Relaxed point defects in CaGe2O5 (P-1)

Each is one defect in a periodic cell, named by the atoms that it adds and removes. Nearby atoms may have rearranged, and its site needn't be the most stable one. Unless it was free, the lattice is the bulk crystal's, which may come from another functional.

One interstitial Ge atom (Ca10Ge21O50, charge +3, atomic moments summing to 0.8 μB), loosely relaxed in r2SCAN:
81
Lattice="-0.1638 7.5981 -6.3408 0.7967 8.3058 6.306 9.2503 5.3065 0.0006" pbc="T T T"
O 1.29 8.626 -5.987
Ca 5.813 10.814 -5.028
O 0.005 6.798 -4.712
Ge 0.965 8.302 -4.178
Ge 3.661 8.785 -4.007
O 2.556 7.385 -3.757
O 2.432 10.01 -3.673
O 7.619 10.021 -3.746
O 6.745 12.55 -3.733
Ge 2.986 11.83 -3.16
Ge 8.288 11.617 -3.105
O 4.963 8.43 -2.794
O 0.77 5.646 -2.651
O 3.665 13.529 -2.715
O 8.459 16.202 -2.66
O 4.665 11.072 -2.582
O 9.087 13.35 -2.493
Ge 0.965 4.186 -1.683
O 3.708 6.262 -1.595
O 2.107 11.534 -1.579
Ge 3.175 14.836 -1.64
Ge 8.603 14.841 -1.583
O 5.906 16.821 -1.582
Ca 7.183 7.575 -1.504
Ge 4.762 9.706 -1.489
O 7.435 11.49 -1.533
Ca 5.626 12.904 -1.497
Ca 9.462 18.062 -1.518
Ca 1.76 7.427 -1.225
O 4.884 3.874 -0.787
O 8.711 9.201 -0.793
O 1.659 14.472 -0.785
O 3.265 9.174 -0.744
O 7.133 14.465 -0.672
O 2.222 4.245 -0.414
O 6.065 9.445 -0.357
O 0.632 9.503 -0.37
O 4.445 14.81 -0.383
Ge 3.843 5.277 0.008
Ge 2.217 10.584 -0.023
Ge 7.666 10.595 0.029
Ge 6.057 15.889 -0.043
O 3.873 11.621 0.295
O 7.68 16.934 0.303
O 5.422 6.347 0.365
O 9.274 11.664 0.37
O 2.774 6.672 0.744
O 8.153 6.719 0.664
O 1.181 12.024 0.701
O 5.109 17.343 0.714
O 6.591 11.998 0.765
Ca 0.508 3.238 1.265
Ca 2.696 13.647 1.296
Ca 8.096 13.666 1.445
O 3.992 4.332 1.55
Ca 4.237 8.318 1.517
O 7.795 9.617 1.543
O 2.374 9.651 1.529
Ge 1.275 6.376 1.649
Ge 6.699 6.401 1.607
Ge 5.089 11.573 1.582
O 6.068 14.998 1.636
Ge 8.931 16.968 1.55
O 9.049 15.543 2.55
O 1.453 4.91 2.6
O 0.784 7.73 2.636
O 5.254 10.176 2.61
O 4.515 12.915 2.615
O 6.206 7.69 2.691
Ge 6.927 9.399 3.147
Ge 1.5 9.461 3.105
Ge 5.378 14.387 3.177
O 2.245 11.135 3.636
O 7.695 11.114 3.624
O 3.153 8.685 3.734
O 7.055 13.903 3.711
O 9.783 14.549 4.631
Ge 7.21 12.417 4.674
Ca 4.128 10.458 4.976
O 8.454 12.461 5.956
Ge 9.976 13.62 6.127

One interstitial Ge atom (Ca10Ge21O50, charge +1, atomic moments summing to 0.7 μB), loosely relaxed in r2SCAN:
81
Lattice="-0.1638 7.5981 -6.3408 0.7967 8.3058 6.306 9.2503 5.3065 0.0006" pbc="T T T"
O 1.505 8.655 -6.16
Ca 5.615 10.672 -4.882
O -0.05 6.905 -4.67
Ge 2.65 8.709 -4.703
Ge 0.282 8.622 -3.889
O 7.584 10.016 -3.798
O 2.344 10.243 -3.844
O 2.917 7.242 -3.705
O 6.711 12.554 -3.737
Ge 4.562 6.471 -3.154
Ge 3.008 11.837 -3.17
Ge 8.227 11.569 -3.106
O 0.727 5.643 -2.673
O 5.289 8.19 -2.663
O 4.667 10.996 -2.606
O 3.71 13.504 -2.624
O 8.452 16.272 -2.55
O 8.966 13.308 -2.228
Ge 0.975 4.207 -1.671
O 3.7 6.242 -1.56
Ge 4.806 9.531 -1.634
O 7.358 11.388 -1.562
O 2.098 11.55 -1.596
Ge 3.202 14.861 -1.627
O 5.876 16.802 -1.582
Ca 7.219 7.557 -1.517
Ca 9.475 18.141 -1.525
Ca 1.839 7.498 -1.369
Ca 5.599 12.837 -1.423
Ge 8.559 14.928 -1.433
O 3.291 9.222 -0.78
O 8.722 9.204 -0.788
O 4.921 3.889 -0.706
O 1.698 14.493 -0.741
O 7.059 14.472 -0.678
O 2.23 4.262 -0.402
O 6.02 9.475 -0.322
O 0.646 9.574 -0.297
O 4.427 14.818 -0.338
Ge 3.876 5.348 -0.002
Ge 7.604 10.564 0.035
Ge 2.28 10.663 -0.027
Ge 6 15.905 0.006
O 5.441 6.432 0.348
O 3.85 11.741 0.349
O 7.681 16.943 0.25
O 9.245 11.647 0.373
O 8.124 6.712 0.544
O 2.764 6.77 0.707
O 6.585 12.002 0.749
O 1.187 12.084 0.706
O 4.966 17.315 0.716
Ca 0.589 3.429 1.253
Ca 4.304 8.401 1.425
Ca 2.701 13.73 1.431
O 2.443 9.721 1.52
Ca 8.046 13.656 1.507
Ge 8.927 16.966 1.506
O 4.044 4.51 1.575
Ge 6.71 6.412 1.592
Ge 1.28 6.467 1.607
O 7.804 9.63 1.573
Ge 5.085 11.699 1.636
O 6.226 15.001 1.57
O 9.1 15.576 2.547
O 1.473 5.061 2.641
O 0.782 7.81 2.603
O 5.259 10.244 2.609
O 6.228 7.728 2.655
O 4.615 13.054 2.651
Ge 1.545 9.495 3.079
Ge 6.93 9.432 3.175
O 2.282 11.188 3.611
O 7.658 11.156 3.646
O 3.197 8.663 3.671
O 7.034 13.959 3.713
O 9.897 14.584 4.641
Ge 7.193 12.5 4.682
Ca 4.195 10.531 4.854
O 8.511 12.486 5.896
Ge 10.028 13.627 6.136

O in place of one Ca atom (Ca9Ge20O51, charge -2), loosely relaxed in r2SCAN:
80
Lattice="-0.1638 7.5981 -6.3408 0.7967 8.3058 6.306 9.2503 5.3065 0.0006" pbc="T T T"
O 1.498 8.607 -6.061
Ca 5.664 10.678 -4.901
O 0.001 6.687 -4.805
Ge 2.596 8.777 -4.682
O 6.702 12.562 -3.795
O 2.841 7.282 -3.726
O 7.63 10.073 -3.744
O 2.252 10.051 -3.546
Ge 4.518 6.469 -3.158
Ge 2.995 11.758 -3.161
Ge 8.367 11.762 -3.229
O 0.797 5.625 -2.664
O 5.31 8.153 -2.655
O 3.966 13.437 -2.654
O 9.085 13.444 -2.663
O 4.685 10.943 -2.611
O 8.348 16.332 -2.425
Ge 0.956 4.152 -1.678
O 7.441 11.548 -1.673
Ge 3.214 14.71 -1.7
Ge 8.605 14.8 -1.656
O 3.699 6.278 -1.554
Ge 4.819 9.495 -1.624
O 5.819 16.805 -1.567
Ca 7.259 7.497 -1.473
O 2.178 11.559 -1.516
Ca 9.505 18.141 -1.548
Ca 1.77 7.503 -1.447
Ca 5.642 12.801 -1.375
O 8.647 9.23 -0.918
O 1.739 14.454 -0.756
O 4.896 3.87 -0.732
O 3.346 9.154 -0.71
O 7.12 14.479 -0.729
O 2.305 4.164 -0.547
O 0.648 9.511 -0.431
O 6.103 9.52 -0.376
O 4.441 14.791 -0.383
Ge 7.696 10.635 -0.147
Ge 3.764 5.275 -0.017
Ge 2.237 10.585 -0.015
Ge 5.989 15.898 0.002
O 9.159 11.81 0.188
O 5.347 6.394 0.431
O 3.831 11.682 0.405
O 7.568 16.988 0.397
O 8.145 6.698 0.601
O 2.581 6.592 0.662
O 1.145 12.006 0.707
O 6.581 11.982 0.724
O 4.935 17.32 0.744
Ca 2.683 13.72 1.392
Ca 8.046 13.698 1.385
O 3.926 4.311 1.527
Ca 4.17 8.25 1.473
O 2.37 9.638 1.52
O 7.896 9.704 1.508
O 6.156 14.945 1.544
Ge 1.052 6.194 1.591
Ge 6.722 6.418 1.576
Ge 5.098 11.676 1.644
Ge 8.893 17.001 1.577
O 9.329 9.884 1.901
O 0.665 7.736 2.469
O 6.26 7.803 2.57
O 5.266 10.193 2.576
O 9.048 15.548 2.557
O 4.602 13.037 2.655
O 1.843 5.434 3.002
Ge 1.463 9.354 3.077
Ge 6.929 9.431 3.229
O 3.152 8.554 3.642
O 2.203 11.075 3.626
O 7.599 11.16 3.617
O 7.007 13.955 3.7
Ge 7.18 12.503 4.682
O 9.883 14.45 4.675
Ca 4.098 10.458 4.902
O 8.477 12.458 5.891
Ge 0.841 8.341 6.292

O in place of one Ca atom (Ca9Ge20O51, charge -4), loosely relaxed in r2SCAN:
80
Lattice="-0.1638 7.5981 -6.3408 0.7967 8.3058 6.306 9.2503 5.3065 0.0006" pbc="T T T"
Ge -0.121 7.614 -6.319
O 1.403 8.727 -6.026
Ca 5.673 10.62 -4.934
O -0.069 6.705 -4.708
Ge 2.59 8.673 -4.729
O 2.806 7.159 -3.811
O 7.6 10.069 -3.7
O 6.674 12.55 -3.724
O 2.445 9.813 -3.432
Ge 2.857 11.656 -3.314
Ge 8.334 11.749 -3.125
O 3.745 13.311 -2.796
O 5.262 8.117 -2.749
O 4.671 10.93 -2.654
O 0.768 5.619 -2.56
O 9.103 13.42 -2.579
O 8.415 16.343 -2.523
Ge 2.922 14.612 -1.877
Ge 4.759 9.464 -1.711
Ge 8.624 14.848 -1.681
Ge 0.919 4.142 -1.572
O 3.701 6.293 -1.562
O 2.093 11.573 -1.61
O 5.945 16.925 -1.606
Ca 7.218 7.457 -1.46
O 7.484 11.541 -1.527
Ca 5.556 12.803 -1.493
Ca 9.438 18.119 -1.426
Ca 1.739 7.473 -1.31
O 8.596 9.17 -0.886
O 4.916 3.862 -0.803
O 7.13 14.479 -0.785
O 3.299 9.165 -0.742
O 4.452 14.795 -0.731
O 2.364 4.16 -0.591
O 6.003 9.457 -0.438
O 0.652 9.562 -0.442
O 1.852 14.502 -0.435
Ge 2.235 10.635 -0.075
Ge 5.91 15.832 -0.135
Ge 3.804 5.261 -0.026
Ge 7.678 10.537 0.022
O 3.826 11.787 0.287
O 5.391 6.364 0.404
O 7.551 16.953 0.409
O 9.226 11.571 0.451
O 8.117 6.66 0.609
O 4.895 17.253 0.648
O 1.086 12.021 0.695
O 6.544 11.971 0.723
O 2.725 6.605 0.757
Ca 8 13.661 1.337
Ca 4.216 8.34 1.434
O 6.059 14.871 1.438
O 3.994 4.219 1.458
O 7.704 9.53 1.497
O 2.525 9.91 1.546
Ca 2.571 13.623 1.535
Ge 6.708 6.399 1.614
Ge 5.038 11.668 1.587
Ge 8.854 16.999 1.602
Ge 1.248 6.278 1.817
O 0.822 8.088 1.937
O 1.461 4.528 2.176
O 5.22 10.218 2.564
O 9.017 15.586 2.612
O 6.195 7.706 2.682
O 4.568 12.982 2.677
Ge 1.49 9.404 3.037
Ge 6.963 9.434 3.112
Ge 5.279 14.732 3.093
O 7.69 11.198 3.524
O 1.49 6.545 3.609
O 3.151 8.611 3.622
O 6.994 13.943 3.648
O 2.15 11.093 3.694
Ge 7.208 12.483 4.629
O 9.853 14.338 4.634
Ca 4.124 10.443 4.837
O 8.438 12.431 5.921

O in place of one Ca atom (Ca9Ge20O51, charge -1, atomic moments summing to 0.9 μB), loosely relaxed in r2SCAN:
80
Lattice="-0.1638 7.5981 -6.3408 0.7967 8.3058 6.306 9.2503 5.3065 0.0006" pbc="T T T"
O 1.505 8.628 -6.051
Ca 5.651 10.686 -4.872
O 0.001 6.688 -4.811
Ge 2.614 8.741 -4.676
O 2.859 7.232 -3.753
O 6.693 12.556 -3.775
O 7.636 10.092 -3.704
O 2.275 9.967 -3.488
Ge 4.536 6.456 -3.166
Ge 2.894 11.726 -3.196
Ge 8.383 11.789 -3.221
O 5.293 8.177 -2.684
O 3.707 13.472 -2.724
O 9.097 13.494 -2.697
O 0.804 5.682 -2.64
O 4.651 10.992 -2.606
O 8.355 16.384 -2.386
Ge 0.953 4.212 -1.653
Ge 4.811 9.524 -1.653
Ge 3.202 14.797 -1.673
Ge 8.62 14.824 -1.655
O 3.723 6.29 -1.554
O 7.506 11.652 -1.619
Ca 7.234 7.493 -1.48
Ca 1.83 7.569 -1.529
O 2.136 11.592 -1.528
Ca 5.613 12.862 -1.497
O 5.802 16.84 -1.522
Ca 9.477 18.171 -1.472
O 8.602 9.257 -0.984
O 1.719 14.493 -0.771
O 4.901 3.885 -0.727
O 3.349 9.196 -0.717
O 7.134 14.499 -0.73
O 2.274 4.247 -0.496
O 0.665 9.499 -0.427
O 6.092 9.536 -0.398
O 4.464 14.773 -0.408
Ge 7.679 10.631 -0.156
Ge 0.042 0.06 -0.007
Ge 3.805 5.298 -0.017
Ge 2.24 10.605 -0.016
Ge 6.018 15.904 0.025
O 5.374 6.405 0.44
O 9.224 11.649 0.361
O 3.839 11.697 0.398
O 7.583 17.009 0.415
O 8.136 6.706 0.608
O 2.718 6.703 0.691
O 1.141 12.018 0.711
O 6.621 11.958 0.734
O 4.949 17.309 0.768
Ca 2.678 13.688 1.415
Ca 8.082 13.681 1.411
O 3.894 4.315 1.528
Ca 4.238 8.334 1.469
O 9.054 8.928 1.494
O 7.882 9.588 1.52
O 2.386 9.667 1.53
O 6.182 14.923 1.541
Ge 1.25 6.342 1.607
Ge 6.73 6.414 1.596
Ge 5.116 11.675 1.629
Ge 8.898 17.024 1.607
O 5.311 10.182 2.549
O 0.769 7.756 2.561
O 9.068 15.554 2.559
O 1.443 5.026 2.73
O 6.267 7.748 2.668
O 4.631 13.015 2.668
Ge 1.507 9.451 3.114
Ge 6.906 9.413 3.295
O 2.227 11.16 3.625
O 7.618 11.153 3.597
O 3.195 8.654 3.684
O 7.026 13.954 3.694
Ge 7.182 12.497 4.671
O 9.908 14.521 4.698
Ca 4.093 10.52 4.956
O 8.473 12.482 5.881

O in place of one Ca atom (Ca9Ge20O51, charge -3, atomic moments summing to 0.9 μB), loosely relaxed in r2SCAN:
80
Lattice="-0.1638 7.5981 -6.3408 0.7967 8.3058 6.306 9.2503 5.3065 0.0006" pbc="T T T"
Ge -0.132 7.616 -6.318
O 1.425 8.686 -6.043
Ca 5.683 10.646 -4.956
O -0.059 6.691 -4.729
Ge 2.601 8.682 -4.733
O 2.809 7.181 -3.792
O 7.588 10.077 -3.706
O 6.676 12.55 -3.729
O 2.414 9.844 -3.455
Ge 2.938 11.646 -3.252
Ge 8.336 11.746 -3.139
O 3.773 13.313 -2.763
O 5.268 8.119 -2.742
O 0.772 5.611 -2.59
O 4.677 10.929 -2.64
O 9.093 13.425 -2.609
O 8.418 16.342 -2.524
Ge 2.987 14.609 -1.831
Ge 4.774 9.457 -1.698
Ge 8.626 14.842 -1.687
Ge 0.918 4.153 -1.578
O 3.703 6.283 -1.568
O 2.087 11.582 -1.599
O 5.931 16.906 -1.611
Ca 7.219 7.443 -1.458
O 7.488 11.533 -1.539
Ca 5.594 12.805 -1.475
Ca 1.777 7.506 -1.429
Ca 9.38 18.098 -1.356
O 8.6 9.161 -0.89
O 4.889 3.865 -0.804
O 7.129 14.486 -0.787
O 3.304 9.173 -0.746
O 4.439 14.792 -0.664
O 2.322 4.177 -0.53
O 1.79 14.468 -0.515
O 0.658 9.547 -0.447
O 6.013 9.45 -0.425
Ge 2.234 10.629 -0.064
Ge 5.931 15.849 -0.123
Ge 3.804 5.265 -0.03
Ge 7.66 10.52 0.002
O 3.816 11.767 0.301
O 5.388 6.361 0.404
O 9.225 11.573 0.396
O 7.572 16.961 0.394
O 8.127 6.67 0.613
O 2.721 6.635 0.73
O 1.098 12.014 0.714
O 6.54 11.969 0.709
O 4.909 17.268 0.656
Ca 7.98 13.675 1.331
Ca 4.23 8.348 1.426
O 6.068 14.894 1.444
O 3.976 4.239 1.477
O 7.732 9.562 1.505
O 2.499 9.867 1.547
Ca 2.596 13.646 1.491
Ge 6.712 6.4 1.611
Ge 5.042 11.667 1.592
Ge 8.857 17.006 1.613
Ge 1.224 6.347 1.705
O 0.763 8.074 2.024
O 1.48 4.613 2.281
O 5.215 10.218 2.573
O 9.021 15.596 2.626
O 6.2 7.713 2.67
O 4.568 12.996 2.66
Ge 1.48 9.427 3.049
Ge 6.966 9.434 3.11
Ge 5.287 14.732 3.094
O 1.489 6.375 3.521
O 3.118 8.559 3.615
O 7.677 11.189 3.555
O 6.989 13.94 3.642
O 2.166 11.081 3.716
Ge 7.189 12.488 4.634
O 9.845 14.299 4.626
Ca 4.122 10.441 4.847
O 8.408 12.443 5.937

O in place of one Ge atom (Ca10Ge19O51, charge +2), loosely relaxed in r2SCAN:
80
Lattice="-0.1638 7.5981 -6.3408 0.7967 8.3058 6.306 9.2503 5.3065 0.0006" pbc="T T T"
O 1.43 8.718 -5.977
Ca 5.686 10.705 -4.919
O 0.042 6.828 -4.662
Ge 2.701 8.703 -4.728
O 2.896 7.24 -3.769
O 2.246 10.018 -3.658
O 7.668 10.062 -3.735
O 6.661 12.517 -3.745
Ge 2.938 11.754 -3.239
Ge 8.317 11.715 -3.134
O 9.058 13.504 -2.961
O 5.308 8.189 -2.744
O 3.618 13.468 -2.701
O 0.782 5.661 -2.594
O 4.628 11.002 -2.625
O 8.394 16.036 -2.521
Ge 0.952 4.175 -1.659
Ge 4.852 9.531 -1.688
Ge 3.19 14.827 -1.667
O 8.508 14.902 -1.68
O 3.714 6.323 -1.576
O 2.042 11.536 -1.634
Ca 5.646 12.879 -1.554
O 5.898 16.887 -1.588
Ca 1.788 7.602 -1.512
O 7.508 11.55 -1.541
Ca 9.433 18.121 -1.466
Ca 7.174 7.519 -1.41
O 7.35 14.556 -0.933
O 4.922 3.909 -0.756
O 8.742 9.172 -0.711
O 3.377 9.269 -0.729
O 1.737 14.511 -0.684
O 2.275 4.187 -0.483
O 4.552 14.832 -0.511
O 6.096 9.507 -0.412
Ge 3.819 5.314 -0.053
Ge 2.382 10.755 -0.097
Ge 9.246 5.33 0.02
Ge 7.671 10.578 0.015
Ge 6.057 15.999 -0.025
O 1.082 9.342 0.321
O 7.667 17.005 0.342
O 5.404 6.409 0.388
O 9.205 11.679 0.407
O 3.826 11.769 0.412
O 2.702 6.707 0.685
O 8.137 6.714 0.725
O 1.187 12.003 0.71
O 6.597 12.02 0.71
O 4.982 17.353 0.689
Ca 4.25 8.307 1.384
O 2.135 9.516 1.417
Ca 8.127 13.67 1.41
O 6.231 14.931 1.434
Ca 0.414 2.987 1.505
O 3.946 4.371 1.51
Ca 2.659 13.696 1.507
Ge 1.244 6.364 1.626
Ge 6.668 6.393 1.646
O 7.78 9.594 1.596
Ge 5.135 11.742 1.633
Ge 8.93 16.974 1.596
O 5.18 10.235 2.541
O 1.387 4.891 2.579
O 9.044 15.546 2.617
O 0.757 7.688 2.707
O 6.137 7.72 2.689
O 4.628 13.064 2.666
Ge 6.816 9.443 3.126
Ge 5.377 14.774 3.11
Ge 1.416 9.407 3.225
O 2.194 11.13 3.559
O 3.135 8.676 3.655
O 7.658 11.109 3.655
O 7.045 13.95 3.661
Ge 7.217 12.502 4.664
Ca 4.165 10.561 4.844
O 9.85 14.558 4.795
O 8.495 12.488 5.931

O in place of one Ge atom (Ca10Ge19O51, charge +4), loosely relaxed in r2SCAN:
80
Lattice="-0.1638 7.5981 -6.3408 0.7967 8.3058 6.306 9.2503 5.3065 0.0006" pbc="T T T"
O 1.429 8.736 -5.971
Ca 5.662 10.713 -4.901
Ge 2.687 8.705 -4.704
O 0.063 6.894 -4.645
O 2.904 7.226 -3.775
O 7.628 10.005 -3.738
O 6.715 12.509 -3.723
O 2.225 10.02 -3.64
O 9.296 13.18 -3.497
Ge 2.913 11.749 -3.2
Ge 8.271 11.571 -3.091
O 5.288 8.192 -2.742
O 3.603 13.466 -2.686
O 0.748 5.618 -2.618
O 4.618 11.011 -2.617
O 8.405 15.979 -2.455
O 8.421 14.833 -1.765
Ge 0.947 4.146 -1.662
Ge 4.837 9.536 -1.679
Ge 3.186 14.844 -1.667
O 3.728 6.319 -1.568
O 2.014 11.533 -1.616
O 5.891 16.895 -1.592
Ca 1.795 7.583 -1.513
O 7.531 11.606 -1.494
Ca 5.623 12.871 -1.527
Ca 9.457 18.194 -1.476
Ca 7.174 7.546 -1.431
O 7.412 14.618 -0.851
O 4.92 3.92 -0.723
O 8.732 9.185 -0.712
O 3.363 9.267 -0.729
O 1.743 14.549 -0.651
O 2.27 4.202 -0.482
O 4.566 14.849 -0.526
O 6.099 9.527 -0.417
Ge 2.376 10.753 -0.083
Ge 0.004 0.089 -0.046
Ge 3.81 5.312 -0.036
Ge 7.672 10.581 0.043
Ge 6.02 16.035 -0.01
O 1.063 9.334 0.327
O 7.641 17.016 0.329
O 5.391 6.39 0.442
O 9.208 11.667 0.43
O 3.822 11.778 0.408
O 2.703 6.7 0.685
O 8.148 6.731 0.72
O 1.174 12.019 0.708
O 6.597 12.015 0.726
O 4.961 17.369 0.702
Ca 0.441 3.032 1.449
Ca 4.244 8.299 1.398
O 2.135 9.513 1.401
O 6.227 14.925 1.415
O 3.911 4.366 1.532
Ca 8.133 13.626 1.467
Ca 2.681 13.67 1.511
Ge 1.254 6.362 1.641
O 7.785 9.605 1.628
Ge 5.125 11.752 1.63
Ge 8.925 16.931 1.565
Ge 6.698 6.385 1.658
O 5.152 10.24 2.533
O 1.379 4.889 2.598
O 9.044 15.524 2.597
O 0.783 7.68 2.737
O 6.196 7.716 2.725
O 4.641 13.078 2.671
Ge 6.765 9.509 3.113
Ge 5.388 14.782 3.105
Ge 1.434 9.417 3.2
O 2.21 11.144 3.527
O 3.145 8.686 3.655
O 7.636 11.126 3.683
O 7.04 13.968 3.679
Ge 7.21 12.529 4.692
Ca 4.149 10.572 4.85
O 9.864 14.63 4.768
O 8.517 12.531 5.936

O in place of one Ge atom (Ca10Ge19O51, charge -2), loosely relaxed in r2SCAN:
80
Lattice="-0.1638 7.5981 -6.3408 0.7967 8.3058 6.306 9.2503 5.3065 0.0006" pbc="T T T"
O 1.387 8.659 -5.936
O -0.057 6.51 -4.883
Ca 5.695 10.697 -4.89
Ge 2.687 8.677 -4.72
O 6.67 12.546 -3.753
O 2.869 7.238 -3.74
O 2.259 10.04 -3.685
O 7.635 10.073 -3.61
Ge 2.962 11.75 -3.167
Ge 8.41 11.825 -3.207
Ge 4.55 6.455 -3.147
O 9.217 13.5 -3.049
O 5.291 8.172 -2.654
O 3.701 13.46 -2.677
O 0.831 5.682 -2.622
O 4.658 10.966 -2.633
O 8.347 16.099 -2.621
O 8.126 14.73 -2.17
Ge 0.978 4.261 -1.597
O 3.636 6.285 -1.558
Ge 4.819 9.528 -1.633
O 2.137 11.525 -1.552
O 7.599 11.638 -1.555
Ge 3.164 14.787 -1.647
O 5.871 16.858 -1.589
Ca 7.242 7.53 -1.472
Ca 1.646 7.726 -1.497
Ca 5.674 12.865 -1.467
Ca 9.404 17.914 -1.389
O 1.63 14.431 -0.855
O 4.895 3.897 -0.751
O 3.373 9.177 -0.703
O 8.739 9.206 -0.72
O 6.981 14.542 -0.715
O 2.258 4.225 -0.366
O 6.117 9.556 -0.416
O 4.343 14.844 -0.328
O 0.755 9.444 -0.234
Ge 3.815 5.332 -0.012
Ge 2.16 10.518 0.006
Ge 7.695 10.633 -0.005
Ge 6.047 15.921 -0.021
O 3.88 11.739 0.334
O 5.402 6.404 0.363
O 9.292 11.665 0.363
O 7.63 17.069 0.407
O 8.135 6.687 0.688
O 1.166 12.036 0.74
O 6.649 12.048 0.741
O 4.964 17.343 0.689
O 2.759 6.717 0.779
Ca 8.262 13.872 1.068
Ca 4.232 8.399 1.429
Ca 2.704 13.672 1.395
Ca 0.381 2.94 1.581
O 3.975 4.383 1.557
Ge 1.26 6.387 1.65
Ge 6.662 6.403 1.624
O 7.813 9.662 1.56
Ge 5.125 11.737 1.588
O 6.21 14.996 1.564
Ge 8.922 17.055 1.639
O 2.524 9.817 1.666
O 1.406 4.926 2.638
O 0.782 7.803 2.576
O 6.125 7.778 2.581
O 5.265 10.284 2.584
O 9.098 15.591 2.605
O 4.625 13.047 2.663
Ge 6.884 9.434 3.136
Ge 1.525 9.473 3.152
O 3.194 8.654 3.73
O 7.704 11.086 3.701
O 2.226 11.173 3.739
O 7.017 13.975 3.731
Ge 7.189 12.488 4.644
O 9.894 14.525 4.742
Ca 4.179 10.546 4.854
O 8.42 12.496 5.921
Ge 10.01 13.551 6.274

O in place of one Ge atom (Ca10Ge19O51, charge -4), loosely relaxed in r2SCAN:
80
Lattice="-0.1638 7.5981 -6.3408 0.7967 8.3058 6.306 9.2503 5.3065 0.0006" pbc="T T T"
O 1.348 8.668 -5.871
O -0.091 6.491 -4.884
Ca 5.644 10.633 -4.904
Ge 2.669 8.689 -4.688
O 6.653 12.367 -3.816
O 2.84 7.238 -3.704
O 7.625 9.924 -3.597
O 2.251 10.003 -3.58
Ge 8.334 11.614 -3.225
O 8.177 14.294 -3.205
Ge 4.558 6.505 -3.127
Ge 2.963 11.764 -3.14
O 9.104 13.247 -2.814
O 5.273 8.25 -2.71
O 3.729 13.48 -2.685
O 0.811 5.629 -2.64
O 4.651 11 -2.595
O 8.376 16.579 -2.527
Ge 3.187 14.799 -1.65
Ge 0.994 4.231 -1.581
Ge 4.812 9.549 -1.626
O 7.507 11.482 -1.573
O 3.706 6.36 -1.498
Ca 7.277 7.583 -1.472
O 2.152 11.592 -1.522
Ca 5.736 12.911 -1.477
O 5.827 16.936 -1.539
Ca 1.682 7.686 -1.447
Ca 9.383 18.049 -1.418
O 1.666 14.47 -0.83
O 6.985 14.533 -0.764
O 4.914 3.943 -0.696
O 3.36 9.192 -0.712
O 8.752 9.196 -0.722
O 2.316 4.275 -0.419
O 6.079 9.494 -0.386
O 0.764 9.444 -0.281
O 4.33 14.842 -0.306
Ge 6.07 15.862 -0.07
Ge 2.16 10.527 -0.005
Ge 7.674 10.599 0.004
Ge 3.897 5.384 0.058
O 9.307 11.671 0.311
O 3.869 11.753 0.401
O 7.602 17.068 0.412
O 5.438 6.372 0.583
O 8.09 6.673 0.553
O 1.175 12.026 0.749
O 6.621 12.051 0.699
O 4.931 17.319 0.708
O 2.778 6.749 0.786
Ca 8.237 13.856 0.942
Ca 4.334 8.402 1.432
Ca 2.709 13.681 1.393
O 7.772 9.694 1.534
O 3.918 4.314 1.567
Ge 1.264 6.386 1.617
O 2.521 9.77 1.637
Ge 5.147 11.745 1.633
O 6.196 14.995 1.581
Ge 8.917 16.966 1.581
Ge 6.862 6.412 1.831
Ca 9.508 8.262 1.914
O 1.454 4.96 2.627
O 0.782 7.779 2.563
O 6.159 7.832 2.637
O 5.252 10.283 2.601
O 9.102 15.517 2.552
O 4.65 13.067 2.713
Ge 1.537 9.442 3.126
Ge 6.966 9.495 3.237
O 7.54 11.35 3.518
O 3.214 8.663 3.728
O 2.227 11.162 3.715
O 7 14.127 3.846
Ge 7.171 12.593 4.66
O 9.922 14.519 4.71
Ca 4.185 10.59 4.867
O 8.459 12.464 5.866
Ge 10.001 13.571 6.274

O in place of one Ge atom (Ca10Ge19O51, charge -6), loosely relaxed in r2SCAN:
80
Lattice="-0.1638 7.5981 -6.3408 0.7967 8.3058 6.306 9.2503 5.3065 0.0006" pbc="T T T"
O 0.89 7.402 -4.9
Ge 2.416 8.557 -4.838
O 8.295 10.565 -4.607
Ca 5.92 10.846 -4.649
O 2.177 10.033 -3.825
O 2.96 7.377 -3.588
O 6.491 12.75 -3.646
O 6.566 9.175 -3.174
Ge 2.916 11.673 -3.202
Ge 4.453 6.385 -3.14
O 9.223 13.783 -2.839
O 4.581 10.925 -2.626
O 3.66 13.392 -2.634
O 8.42 16.393 -2.513
O 0.939 5.614 -2.448
O 5.03 7.683 -1.992
Ge 5.03 9.423 -1.811
O 3.531 5.811 -1.617
Ca 1.727 7.517 -1.61
Ca 7.26 7.562 -1.59
O 1.994 11.479 -1.643
Ge 3.226 14.768 -1.649
Ge 8.658 14.848 -1.646
O 5.87 16.824 -1.594
Ge 1.033 4.205 -1.508
O 7.376 11.399 -1.524
Ca 5.735 12.798 -1.521
Ca 9.407 18.097 -1.165
O 3.364 9.236 -0.861
O 1.672 14.517 -0.842
O 7.153 14.545 -0.719
O 5.008 3.827 -0.618
O 8.774 9.13 -0.644
O 4.512 14.788 -0.431
O 0.646 9.397 -0.339
O 6.029 9.436 -0.29
O 2.231 4.145 -0.178
Ge 0.17 0.211 -0.089
Ge 2.248 10.53 -0.075
O 1.652 1.523 -0.019
Ge 3.843 5.253 0.046
Ge 7.63 10.605 -0.024
Ge 6.037 15.964 0.039
O 5.424 6.38 0.348
O 3.84 11.661 0.265
O 9.272 11.734 0.357
O 7.605 17.014 0.361
O 2.812 6.738 0.721
O 8.185 6.789 0.676
O 1.136 11.774 0.688
O 4.844 17.242 0.708
O 6.596 12.106 0.832
Ca 4.369 8.453 1.209
Ca 8.122 13.77 1.388
Ca 0.386 3.097 1.546
O 2.514 9.646 1.533
O 4.027 4.379 1.609
Ge 1.295 6.418 1.58
Ge 6.706 6.447 1.612
O 7.844 9.82 1.613
Ge 5.038 11.767 1.555
O 6.228 15.055 1.627
Ca 2.171 13.573 1.709
Ge 8.732 17.177 1.803
O 4.447 13.153 2.43
O 6.233 7.92 2.495
O 9.165 15.592 2.548
O 1.437 4.98 2.58
O 0.823 7.803 2.556
O 5.265 10.381 2.641
Ge 1.589 9.5 3.084
Ge 6.947 9.543 3.195
O 6.998 13.846 3.617
O 3.235 8.633 3.705
O 2.303 11.184 3.671
O 7.745 11.166 3.821
O 9.867 14.536 4.61
Ge 7.252 12.556 4.772
Ca 4.208 10.538 4.93
O 8.544 12.702 5.973
